Relaxed point defects in InSiSe3 (P-31m)

Each is one defect in a periodic cell, named by the atoms that it adds and removes. Nearby atoms may have rearranged, and its site needn't be the most stable one. Unless it was free, the lattice is the bulk crystal's, which may come from another functional.

Se in place of one In atom (In11Se37Si12, charge -1), relaxed in r2SCAN+rVV10:
60
Lattice="9.779 5.6459 0 0 11.2918 0 0 0 13.576" pbc="T T T"
In 6.53 15.045 0.017
In 6.645 7.492 0.223
Si 3.193 5.58 1.059
Si 6.508 11.276 1.143
Si 9.743 16.873 1.224
Se 8.764 14.835 1.629
Se 2.019 3.727 1.705
Se 2.148 7.489 1.714
Se 8.732 11.226 1.701
Se 5.343 5.533 1.81
Se 5.414 9.401 1.825
Se 2.186 11.248 1.781
Se 5.409 13.161 1.785
Se 8.495 7.162 2.172
Se 1.08 1.908 5.021
Se 4.345 3.754 5.013
Se 1.074 5.664 4.998
Se 4.377 7.545 4.997
Se 1.078 9.422 4.976
Se 7.62 9.408 5.009
Se 4.334 11.313 4.997
Se 7.613 13.194 5.017
Se 7.561 5.605 5.069
Si 3.262 5.654 5.635
Si 6.519 11.296 5.645
Si 9.765 5.648 5.658
In 3.257 9.419 6.742
In 3.258 1.891 6.777
In 6.515 3.763 6.83
In 0.006 7.541 6.768
In 6.518 7.528 6.805
In 9.769 9.414 6.786
Si 3.259 5.662 7.912
Si 0.003 11.291 7.936
Si 6.521 11.294 7.921
Se 2.158 3.759 8.542
Se 2.189 7.585 8.506
Se 2.196 11.299 8.547
Se 5.429 5.656 8.592
Se 8.676 7.529 8.58
Se 5.42 9.4 8.553
Se 8.707 11.284 8.56
Se 5.416 13.177 8.571
Se 8.705 15.029 8.581
Se 1.305 5.997 11.414
Se 1.033 2.02 11.841
Se 4.396 3.778 11.788
Se 1.127 9.537 11.773
Se 4.346 11.318 11.796
Se 7.612 13.181 11.761
Se 7.61 5.685 11.871
Se 4.573 7.581 11.947
Se 7.644 9.382 11.881
Si 3.302 5.714 12.351
Si 6.523 11.307 12.449
Si 0.01 0.085 12.514
In 0.094 7.412 13.38
Se 9.642 9.462 13.545
In 3.207 1.916 13.569
In 3.262 9.4 13.563

Se in place of one In atom (In11Se37Si12, charge -3), loosely relaxed in r2SCAN+rVV10:
60
Lattice="9.779 5.6459 0 0 11.2918 0 0 0 13.576" pbc="T T T"
In 3.087 2.04 0.036
In 6.515 3.774 0.064
In 7.007 7.684 0.233
Si 6.505 11.277 0.936
Si 3.332 5.603 1.152
Si 0.03 11.141 1.285
Se 2.195 7.497 1.738
Se 5.462 9.399 1.692
Se 8.668 11.082 1.651
Se 5.432 13.123 1.716
Se 8.786 14.761 1.678
Se 5.521 5.653 1.793
Se 2.256 11.196 1.765
Se 2.271 3.778 1.897
Se 8.701 7.042 2.399
Se 4.371 11.373 4.936
Se 1.106 5.638 4.982
Se 4.413 7.48 4.961
Se 1.095 9.416 4.992
Se 7.606 9.403 5.037
Se 7.642 13.185 5.015
Se 1.11 1.887 5.061
Se 4.377 3.727 5.053
Se 7.578 5.571 5.085
Si 3.289 5.626 5.643
Si 6.519 11.315 5.65
Si 9.774 16.928 5.683
In 3.29 9.423 6.715
In 0.004 3.777 6.786
In 0.021 7.528 6.765
In 6.485 7.52 6.827
In 3.275 13.151 6.808
In 6.541 15.064 6.865
Si 3.255 5.657 7.925
Si 6.511 11.297 7.934
Si 0.006 0.004 7.96
Se 2.151 7.533 8.535
Se 5.318 9.453 8.545
Se 8.716 11.326 8.522
Se 2.16 3.746 8.555
Se 5.412 5.67 8.638
Se 8.655 7.539 8.566
Se 2.174 11.324 8.597
Se 5.428 13.183 8.599
Se 8.731 15.042 8.62
Se 7.192 9.672 11.028
Se 1.258 5.788 11.613
Se 4.383 3.82 11.818
Se 1.081 9.454 11.798
Se 4.15 11.501 11.833
Se 7.597 13.288 11.801
Se 0.898 1.976 11.852
Se 4.59 7.603 11.93
Se 7.591 5.746 11.957
Si 6.416 11.358 12.206
Si 3.339 5.748 12.441
Si 0.009 0.019 12.563
In 0.073 7.308 13.457
Se 9.242 9.241 13.516
In 3.282 9.391 13.493

Se in place of one In atom (In11Se37Si12, charge -2, atomic moments summing to 0.7 μB), relaxed in r2SCAN+rVV10:
60
Lattice="9.779 5.6459 0 0 11.2918 0 0 0 13.576" pbc="T T T"
In 3.1 2.036 0.034
In 6.513 3.778 0.081
In 6.938 7.612 0.266
Si 6.48 11.296 0.979
Si 3.302 5.596 1.147
Si 0.039 11.132 1.266
Se 8.671 11.086 1.6
Se 2.183 7.497 1.735
Se 5.463 9.393 1.702
Se 8.783 14.764 1.686
Se 5.485 5.635 1.825
Se 2.262 11.195 1.753
Se 5.409 13.137 1.755
Se 2.197 3.773 1.851
Se 8.74 7.091 2.335
Se 4.376 3.748 5.044
Se 1.094 5.648 4.984
Se 4.392 7.527 5.003
Se 1.098 9.422 4.986
Se 7.619 9.402 5.019
Se 4.347 11.319 4.992
Se 7.622 13.191 5.014
Se 1.126 1.897 5.054
Se 7.582 5.598 5.079
Si 3.276 5.641 5.647
Si 6.524 11.301 5.648
Si 0.004 0.002 5.674
In 3.261 9.417 6.748
In 0.004 3.77 6.784
In 6.528 3.773 6.845
In 0.016 7.535 6.76
In 6.516 7.518 6.814
In 3.276 13.172 6.814
Si 3.265 5.656 7.929
Si 6.531 11.3 7.926
Si 0.004 11.288 7.95
Se 2.178 7.557 8.531
Se 5.379 9.421 8.528
Se 8.73 11.321 8.531
Se 2.157 3.757 8.563
Se 5.433 5.666 8.62
Se 8.671 7.531 8.575
Se 2.187 11.294 8.577
Se 5.434 13.179 8.594
Se 8.706 15.033 8.597
Se 7.293 9.663 11.213
Se 1.266 5.804 11.59
Se 0.91 1.96 11.83
Se 4.392 3.811 11.824
Se 1.087 9.446 11.776
Se 4.165 11.486 11.814
Se 7.587 13.309 11.805
Se 4.602 7.592 11.946
Se 7.591 5.739 11.957
Si 6.404 11.404 12.262
Si 3.338 5.738 12.437
Si 0.012 11.296 12.547
In 0.085 7.331 13.436
Se 9.194 9.239 13.422
In 3.279 9.384 13.498

Se in place of one Si atom (In12Se37Si11, charge +2), relaxed in r2SCAN+rVV10:
60
Lattice="9.779 5.6459 0 0 11.2918 0 0 0 13.576" pbc="T T T"
In 9.774 9.494 0.004
In 3.339 13.207 0.009
Si 3.256 5.629 1.09
Se 0.007 0.011 1.224
Si 6.522 11.296 1.183
Se 2.155 3.73 1.746
Se 5.446 5.635 1.734
Se 2.165 7.525 1.736
Se 5.427 9.389 1.833
Se 8.703 11.297 1.844
Se 5.434 13.185 1.844
Se 8.62 14.92 1.814
Se 8.588 7.62 1.869
Se 2.32 11.243 1.858
Se 1.096 1.904 5.002
Se 4.359 3.773 5.007
Se 1.074 5.662 5.012
Se 7.592 5.657 4.99
Se 4.357 7.558 5.031
Se 1.097 9.408 4.988
Se 7.627 9.409 4.986
Se 4.326 11.308 4.983
Se 7.621 13.211 5.008
Si 9.777 5.648 5.633
Si 6.517 11.3 5.604
Si 3.257 5.654 5.657
In 3.261 1.882 6.773
In 6.508 3.769 6.785
In 0.007 7.53 6.785
In 6.527 7.518 6.78
In 3.239 9.409 6.784
In 9.774 9.409 6.782
Si 3.252 5.64 7.939
Si 6.514 11.286 7.889
Si 9.774 16.93 7.916
Se 2.151 3.729 8.547
Se 5.416 9.383 8.52
Se 8.693 11.276 8.546
Se 5.409 13.167 8.542
Se 8.674 15.027 8.547
Se 5.443 5.629 8.568
Se 2.147 7.529 8.574
Se 8.675 7.527 8.565
Se 2.181 11.28 8.559
Se 4.364 3.746 11.736
Se 1.068 5.652 11.738
Se 4.353 7.541 11.737
Se 7.621 9.405 11.83
Se 4.336 11.303 11.827
Se 7.619 13.191 11.821
Se 1.101 1.91 11.899
Se 7.613 5.66 11.854
Se 1.094 9.423 11.85
Si 0.008 0.014 12.352
Si 3.257 5.633 12.386
Si 6.522 11.296 12.47
In 6.444 7.547 13.54
In 3.313 9.354 13.54
In 6.455 3.73 13.553
In 0.012 7.456 13.551

Se in place of one Si atom (In12Se37Si11, charge -2), relaxed in r2SCAN+rVV10:
60
Lattice="9.779 5.6459 0 0 11.2918 0 0 0 13.576" pbc="T T T"
Si 0.185 0.282 0.071
In 6.675 7.581 0.052
In 6.657 14.987 0.122
Si 6.572 11.294 0.983
Si 3.409 5.709 1.16
Se 2.215 11.553 1.404
Se 8.954 7.857 1.466
Se 8.765 11.217 1.611
Se 2.268 3.846 1.673
Se 5.467 9.432 1.691
Se 5.36 13.095 1.668
Se 5.582 5.65 1.845
Se 2.294 7.585 1.788
Se 8.568 14.22 1.928
Se 8.967 5.232 2.125
Se 1.026 1.875 5.006
Se 4.292 3.741 5.028
Se 1.01 5.635 5.014
Se 1.025 9.378 5.013
Se 7.549 9.387 5.009
Se 4.259 11.275 5.01
Se 7.485 5.639 5.084
Se 4.298 7.524 5.052
Se 7.529 13.169 5.081
Si 9.701 5.622 5.636
Si 3.192 5.625 5.674
Si 6.438 11.257 5.671
In 3.181 1.849 6.791
In 6.433 3.741 6.85
In 6.458 7.501 6.837
In 3.17 9.385 6.794
In 9.704 9.372 6.783
In 9.719 13.151 6.805
Si 9.717 5.612 7.921
Si 6.445 11.252 7.946
Si 3.187 5.616 7.957
Se 2.088 3.708 8.577
Se 5.364 5.618 8.62
Se 2.099 7.513 8.592
Se 8.628 7.493 8.593
Se 5.344 9.35 8.561
Se 2.118 11.248 8.58
Se 8.641 11.245 8.559
Se 5.342 13.14 8.582
Se 8.623 15.012 8.586
Se 7.68 9.43 11.631
Se 4.417 11.32 11.618
Se 1.278 5.791 11.696
Se 7.701 13.2 11.701
Se 4.542 3.875 11.754
Se 4.508 7.65 11.834
Se 1.076 1.802 11.9
Se 0.995 9.687 12.228
Se 7.917 5.628 12.314
Si 6.59 11.308 12.277
Si 3.447 5.747 12.457
In 3.352 1.977 13.342
In 0.15 3.89 13.285
In 0.16 7.549 13.494
In 3.312 9.524 13.555

Se in place of one Si atom (In12Se37Si11, charge -4), loosely relaxed in r2SCAN+rVV10:
60
Lattice="9.779 5.6459 0 0 11.2918 0 0 0 13.576" pbc="T T T"
Si 6.509 11.294 0.916
Si 3.247 5.659 1.102
Se 2.097 11.304 1.249
Se 8.721 7.443 1.251
Se 8.709 15.122 1.287
Se 5.419 9.398 1.543
Se 8.687 11.273 1.578
Se 5.416 13.17 1.584
Se 2.154 3.753 1.672
Se 5.437 5.648 1.676
Se 2.147 7.552 1.68
Se 0.095 11.274 3.3
Se 7.629 9.392 5.07
Se 4.316 11.296 5.09
Se 7.625 13.175 5.089
Se 4.356 3.767 5.151
Se 1.085 5.665 5.163
Se 4.352 7.524 5.166
Se 1.16 2.069 5.292
Se 7.463 5.6 5.261
Se 1.183 9.205 5.318
Si 0.03 11.265 5.513
Si 6.517 11.279 5.654
Si 3.258 5.639 5.826
In 3.251 1.898 6.925
In 6.538 7.495 6.911
In 6.524 15.048 6.944
In 0.021 3.766 6.962
In 0.013 7.509 6.978
In 3.257 9.384 6.967
Si 0.011 11.275 7.845
Si 6.514 11.276 7.934
Si 3.276 5.637 8.11
Se 5.45 9.38 8.626
Se 5.427 13.145 8.644
Se 8.701 7.471 8.652
Se 2.151 11.288 8.658
Se 8.674 11.262 8.66
Se 8.713 15.071 8.675
Se 2.194 3.758 8.783
Se 5.442 5.631 8.774
Se 2.181 7.5 8.788
Se 4.356 11.32 11.531
Se 7.604 9.437 11.558
Se 7.597 13.175 11.556
Se 4.352 3.801 11.685
Se 1.086 5.689 11.69
Se 4.33 7.548 11.705
Se 0.992 1.776 11.838
Se 7.77 5.651 11.846
Se 0.963 9.597 11.831
Si 6.511 11.301 12.21
Si 3.247 5.662 12.4
Si 9.762 5.665 13.313
In 3.208 9.435 13.341
In 3.231 1.892 13.354
In 6.54 3.785 13.379
In 6.537 7.52 13.354
In 9.771 9.395 13.375
In 9.772 13.227 13.379

Se in place of one Si atom (In12Se37Si11, charge +1, atomic moments summing to 0.7 μB), loosely relaxed in r2SCAN+rVV10:
60
Lattice="9.779 5.6459 0 0 11.2918 0 0 0 13.576" pbc="T T T"
Si 3.263 5.653 1.096
Si 6.52 11.269 1.123
Se 0.017 0.014 1.469
Se 2.169 3.751 1.715
Se 5.452 5.63 1.728
Se 2.151 7.537 1.738
Se 8.475 14.724 1.739
Se 8.597 7.758 1.797
Se 5.434 9.374 1.8
Se 8.693 11.24 1.809
Se 2.462 11.347 1.788
Se 5.416 13.137 1.812
Se 1.096 1.908 5.007
Se 4.357 3.767 4.999
Se 1.071 5.661 5.002
Se 7.594 5.658 4.984
Se 4.354 7.556 5.024
Se 1.094 9.413 4.978
Se 7.617 9.413 5.006
Se 4.332 11.305 5.008
Se 7.616 13.2 5.03
Si 9.776 5.65 5.635
Si 3.256 5.651 5.647
Si 6.516 11.297 5.646
In 6.506 3.767 6.782
In 0.005 7.526 6.78
In 6.526 7.521 6.776
In 3.24 9.411 6.778
In 9.767 9.41 6.779
In 3.261 13.17 6.776
Si 3.252 5.64 7.927
Si 6.51 11.282 7.922
Si 9.773 16.928 7.916
Se 2.152 3.731 8.542
Se 5.41 9.375 8.533
Se 8.673 15.026 8.543
Se 5.441 5.632 8.562
Se 2.149 7.53 8.566
Se 8.673 7.522 8.561
Se 2.178 11.275 8.558
Se 8.698 11.273 8.553
Se 5.407 13.171 8.556
Se 4.363 3.777 11.721
Se 1.078 5.671 11.729
Se 4.361 7.565 11.753
Se 7.616 9.399 11.764
Se 4.341 11.293 11.768
Se 7.61 13.175 11.757
Se 1.082 1.872 11.926
Se 7.654 5.663 11.929
Se 1.081 9.454 11.939
Si 3.263 5.664 12.392
Si 6.522 11.284 12.407
Si 0.011 0.013 12.623
In 0 3.835 13.524
In 6.475 7.555 13.544
In 9.766 13.105 13.544
In 3.336 13.212 13.524
In 6.461 15.01 13.526
In 3.311 9.387 13.56

Se in place of one Si atom (In12Se37Si11, charge -1, atomic moments summing to 0.7 μB), loosely relaxed in r2SCAN+rVV10:
60
Lattice="9.779 5.6459 0 0 11.2918 0 0 0 13.576" pbc="T T T"
In 6.638 7.585 0.028
In 3.302 9.498 0.002
In 6.624 15.003 0.08
Si 6.547 11.284 1.009
Si 3.395 5.699 1.137
Se 8.93 7.796 1.448
Se 2.174 11.545 1.431
Se 2.258 3.82 1.648
Se 8.736 11.21 1.641
Se 5.45 9.419 1.717
Se 5.362 13.119 1.677
Se 5.567 5.656 1.829
Se 2.257 7.555 1.779
Se 8.552 14.229 1.955
Se 9.232 16.437 2.093
Se 1.035 1.879 5.024
Se 4.295 3.744 5.031
Se 1.012 5.637 5.024
Se 4.303 7.532 5.049
Se 1.041 9.382 5.039
Se 7.554 9.385 5.011
Se 4.262 11.274 5.012
Se 7.522 5.635 5.071
Se 7.533 13.17 5.096
Si 3.197 5.631 5.673
Si 9.72 5.627 5.678
Si 6.44 11.255 5.677
In 3.192 1.845 6.797
In 6.436 3.742 6.848
In 6.464 7.506 6.823
In 3.187 9.389 6.806
In 9.705 9.377 6.793
In 9.722 13.148 6.821
Si 3.199 5.622 7.955
Si 9.717 5.614 7.956
Si 6.451 11.255 7.951
Se 2.098 3.713 8.571
Se 5.382 5.623 8.61
Se 2.105 7.516 8.593
Se 8.617 7.498 8.598
Se 5.352 9.352 8.567
Se 2.124 11.247 8.592
Se 8.645 11.247 8.575
Se 5.347 13.141 8.591
Se 8.62 15.007 8.593
Se 7.663 9.441 11.647
Se 4.54 3.889 11.716
Se 1.254 5.79 11.678
Se 4.385 11.328 11.663
Se 7.678 13.208 11.721
Se 4.479 7.654 11.833
Se 1.105 1.845 11.879
Se 1.004 9.683 12.214
Se 7.912 5.632 12.281
Si 6.565 11.311 12.301
Si 3.424 5.743 12.432
In 3.367 2.023 13.334
In 0.125 3.906 13.293
Si 0.195 0.311 13.524
In 0.132 7.534 13.471

Se in place of one Si atom (In12Se37Si11, charge -3, atomic moments summing to 0.7 μB), loosely relaxed in r2SCAN+rVV10:
60
Lattice="9.779 5.6459 0 0 11.2918 0 0 0 13.576" pbc="T T T"
Si 6.356 11.277 0.949
Si 3.105 5.641 1.104
Se 8.454 7.454 1.192
Se 8.499 15.111 1.3
Se 1.816 11.299 1.421
Se 5.273 9.38 1.582
Se 8.539 11.267 1.603
Se 5.258 13.157 1.617
Se 1.989 3.749 1.699
Se 5.29 5.634 1.668
Se 1.988 7.514 1.722
Se 9.72 5.807 3.259
Se 4.532 3.77 5.135
Se 1.241 5.662 5.125
Se 4.512 7.527 5.135
Se 7.805 9.388 5.066
Se 4.492 11.31 5.071
Se 7.775 13.186 5.075
Se 7.649 5.614 5.206
Se 1.373 9.261 5.236
Se 1.443 2.029 5.287
Si 0.248 11.283 5.508
Si 6.681 11.279 5.657
Si 3.424 5.639 5.791
In 0.177 3.761 6.903
In 0.155 7.513 6.901
In 6.68 7.493 6.885
In 3.426 9.407 6.92
In 6.667 15.06 6.919
In 3.444 13.185 6.97
Si 0.167 11.28 7.835
Si 6.661 11.277 7.937
Si 3.4 5.652 8.074
Se 8.847 7.489 8.605
Se 5.578 9.381 8.602
Se 8.822 11.255 8.63
Se 5.569 13.149 8.65
Se 8.862 15.054 8.613
Se 2.292 3.78 8.733
Se 2.28 7.522 8.705
Se 2.297 11.258 8.655
Se 5.565 5.63 8.752
Se 7.482 9.451 11.557
Se 4.194 11.319 11.638
Se 7.471 13.165 11.594
Se 4.204 3.775 11.698
Se 0.947 5.698 11.699
Se 4.147 7.559 11.711
Se 7.648 5.61 11.803
Se 0.893 1.749 11.933
Se 0.883 9.593 11.922
Si 6.371 11.297 12.243
Si 3.105 5.643 12.401
Si 9.554 5.636 13.346
In 6.349 7.49 13.253
In 6.368 3.785 13.366
In 9.618 9.4 13.386
In 9.618 13.222 13.416
In 3.086 1.893 13.468
In 3.065 9.414 13.483
